Relaxed surfaces of Li2NiO2 (P-3m1)

Miller indices refer to the conventional cell with roughly a = 3.1 Å, c = 5.1 Å. A slab's termination, or an adsorbate's site, needn't be the most stable one. Unless it was free, the lattice is the bulk crystal's, which may come from another functional.

A (01-11) slab (20 Li, 10 Ni and 20 O atoms), relaxed in r2SCAN:
50
Lattice="3.0888 0 0 0 11.3408 0 0 0 24.9578" pbc="T T F"
Li 0 4.545 6.986
Li 1.544 10.216 6.986
O 1.544 5.506 7.529
O 0 11.176 7.529
Ni 1.544 1.269 7.834
Ni 0 6.939 7.834
O 0 2.684 7.974
O 1.544 8.354 7.974
Li 1.544 3.678 8.455
Li 0 9.349 8.455
Li 0 0.088 9.391
Li 1.544 5.759 9.391
O 1.544 1.069 9.894
O 0 6.739 9.894
Ni 0 2.528 10.113
Ni 1.544 8.199 10.113
O 1.544 3.968 10.349
O 0 9.638 10.349
Li 0 4.929 10.851
Li 1.544 10.599 10.851
Li 1.544 1.376 11.751
Li 0 7.046 11.751
O 0 2.335 12.247
O 1.544 8.006 12.247
Ni 1.544 3.786 12.479
Ni 0 9.456 12.479
O 0 5.236 12.711
O 1.544 10.907 12.711
Li 0 0.525 13.207
Li 1.544 6.196 13.207
Li 0 2.643 14.106
Li 1.544 8.313 14.106
O 1.544 3.604 14.609
O 0 9.274 14.609
Ni 0 5.043 14.845
Ni 1.544 10.714 14.845
O 0 0.833 15.063
O 1.544 6.503 15.063
Li 1.544 1.813 15.567
Li 0 7.483 15.567
Li 1.544 3.893 16.503
Li 0 9.564 16.503
O 0 4.888 16.983
O 1.544 10.558 16.983
Ni 0 0.633 17.123
Ni 1.544 6.303 17.123
O 1.544 2.066 17.429
O 0 7.736 17.429
Li 0 3.026 17.972
Li 1.544 8.697 17.972

A (0001) slab (8 Li, 4 Ni and 8 O atoms), relaxed in r2SCAN:
20
Lattice="3.0888 0 0 -1.5444 2.675 0 0 0 32.6239" pbc="T T F"
Li 0 1.783 7.039
O 1.544 0.892 7.637
Ni 0 0 8.807
O 0 1.783 9.978
Li 1.544 0.892 10.591
Li 0 1.783 12.027
O 1.544 0.892 12.64
Ni 0 0 13.81
O 0 1.783 14.98
Li 1.544 0.892 15.593
Li 0 1.783 17.031
O 1.544 0.892 17.644
Ni 0 0 18.814
O 0 1.783 19.984
Li 1.544 0.892 20.597
Li 0 1.783 22.033
O 1.544 0.892 22.646
Ni 0 0 23.817
O 0 1.783 24.987
Li 1.544 0.892 25.585

A (02-21) slab (32 Li, 16 Ni and 32 O atoms), relaxed in r2SCAN:
80
Lattice="6.1777 0 0 -1.5444 10.3511 0 0 0 24.2229" pbc="T T F"
Li 1.63 3.804 6.271
Li 4.718 3.808 6.267
O 0.085 4.494 6.886
O 3.174 4.494 6.886
Li 0.085 8.924 7.6
Li 3.174 8.924 7.599
Ni 1.63 5.703 7.661
Ni 4.718 5.703 7.661
O 0.085 6.991 8.15
O 3.174 6.991 8.15
O 1.63 9.747 8.329
O 4.718 9.747 8.33
Li 0.085 3.879 8.68
Li 3.174 3.879 8.68
Li 1.63 7.808 8.858
Li 4.718 7.808 8.858
Ni 1.63 0.692 8.964
Ni 4.718 0.692 8.964
O 0.085 2.014 9.431
O 3.174 2.014 9.43
O 1.63 4.84 9.534
O 4.718 4.84 9.535
Li 1.63 2.896 10.102
Li 4.718 2.895 10.103
Ni 0.085 6.196 10.13
Ni 3.174 6.195 10.13
Li 1.63 9.565 10.22
Li 4.718 9.565 10.22
O 1.63 7.56 10.72
O 4.718 7.56 10.72
O 1.63 0.026 10.913
O 4.718 0.026 10.914
Li 1.63 4.709 11.448
Li 4.718 4.709 11.449
Li 0.085 8.377 11.407
Li 3.174 8.377 11.407
Ni 0.085 1.41 11.466
Ni 3.174 1.41 11.466
O 1.63 2.763 12.014
O 4.718 2.763 12.014
O 0.085 5.527 12.172
O 3.174 5.527 12.172
Li 0.085 3.581 12.737
Li 3.174 3.581 12.738
Ni 1.63 6.88 12.72
Ni 4.718 6.88 12.72
Li 0.085 10.264 12.779
Li 3.174 10.264 12.779
O 0.085 8.264 13.272
O 3.174 8.264 13.272
O 0.085 0.73 13.466
O 3.174 0.73 13.466
Li 1.63 9.076 13.966
Li 4.719 9.076 13.966
Ni 1.63 2.095 14.056
Ni 4.718 2.094 14.056
Li 0.085 5.394 14.083
Li 3.174 5.394 14.084
O 0.085 3.45 14.652
O 3.174 3.45 14.652
O 1.63 6.276 14.756
O 4.718 6.276 14.756
Ni 0.085 7.597 15.222
Ni 3.174 7.598 15.222
Li 0.085 0.481 15.328
Li 3.174 0.482 15.328
Li 1.629 4.411 15.506
Li 4.719 4.411 15.506
O 1.63 8.894 15.856
O 4.718 8.894 15.856
O 1.63 1.299 16.036
O 4.718 1.299 16.036
Ni 0.085 2.587 16.525
Ni 3.174 2.587 16.526
Li 0.085 9.717 16.587
Li 3.174 9.717 16.586
O 1.629 3.795 17.301
O 4.718 3.795 17.301
Li 0.085 4.481 17.92
Li 3.174 4.485 17.916

A (10-10) slab (32 Li, 16 Ni and 32 O atoms), relaxed in r2SCAN:
80
Lattice="6.1777 0 0 0 9.9995 0 0 0 24.76" pbc="T T F"
Ni 0 0.141 7.444
Ni 0 5.141 7.443
Li 3.089 0.437 7.664
Li 3.089 5.437 7.663
O 1.458 1.158 7.913
O 4.72 1.158 7.913
O 1.458 6.157 7.913
O 4.719 6.157 7.913
Li 1.734 2.972 8.083
Li 4.444 2.972 8.083
Li 1.734 7.971 8.083
Li 4.444 7.971 8.083
O 0 3.728 8.701
O 0 8.727 8.7
O 3.089 3.952 8.795
O 3.089 8.952 8.795
Li 0 1.867 8.895
Li 0 6.866 8.894
Ni 1.619 0.078 9.734
Ni 4.559 0.078 9.734
Ni 1.619 5.078 9.734
Ni 4.559 5.078 9.734
Li 3.089 3.103 10.459
Li 3.089 8.103 10.459
O 0 1.175 10.605
Li 0 3.291 10.595
O 0 6.175 10.605
Li 0 8.291 10.595
O 3.089 1.156 10.667
O 3.089 6.156 10.667
Li 1.539 1.799 11.516
Li 4.639 1.799 11.516
O 1.56 3.83 11.454
O 4.618 3.83 11.454
Li 1.539 6.798 11.516
Li 4.639 6.798 11.516
O 1.56 8.829 11.454
O 4.618 8.829 11.454
Ni 0 0.018 12.392
Ni 0 5.018 12.392
Ni 3.089 4.982 12.368
Ni 3.089 9.981 12.368
Li 1.55 3.201 13.244
Li 4.627 3.201 13.244
Li 1.55 8.201 13.244
Li 4.627 8.201 13.244
O 1.529 1.17 13.306
O 4.649 1.17 13.306
O 1.529 6.17 13.306
O 4.649 6.17 13.306
O 0 3.844 14.093
O 0 8.843 14.093
Li 3.089 1.709 14.165
O 3.089 3.825 14.155
Li 3.089 6.709 14.165
O 3.089 8.824 14.155
Li 0 1.896 14.301
Li 0 6.896 14.301
Ni 1.47 4.922 15.026
Ni 4.708 4.922 15.026
Ni 1.47 9.922 15.026
Ni 4.708 9.922 15.026
Li 3.089 3.133 15.866
Li 3.089 8.133 15.866
O 0 1.048 15.965
O 0 6.048 15.965
O 3.089 1.272 16.06
O 3.089 6.272 16.06
Li 1.355 2.028 16.677
Li 4.822 2.028 16.677
Li 1.355 7.028 16.677
Li 4.823 7.028 16.677
O 1.631 3.842 16.847
O 4.547 3.842 16.847
O 1.631 8.842 16.847
O 4.547 8.842 16.847
Li 0 4.563 17.097
Li 0 9.562 17.096
Ni 3.089 4.858 17.317
Ni 3.089 9.858 17.316
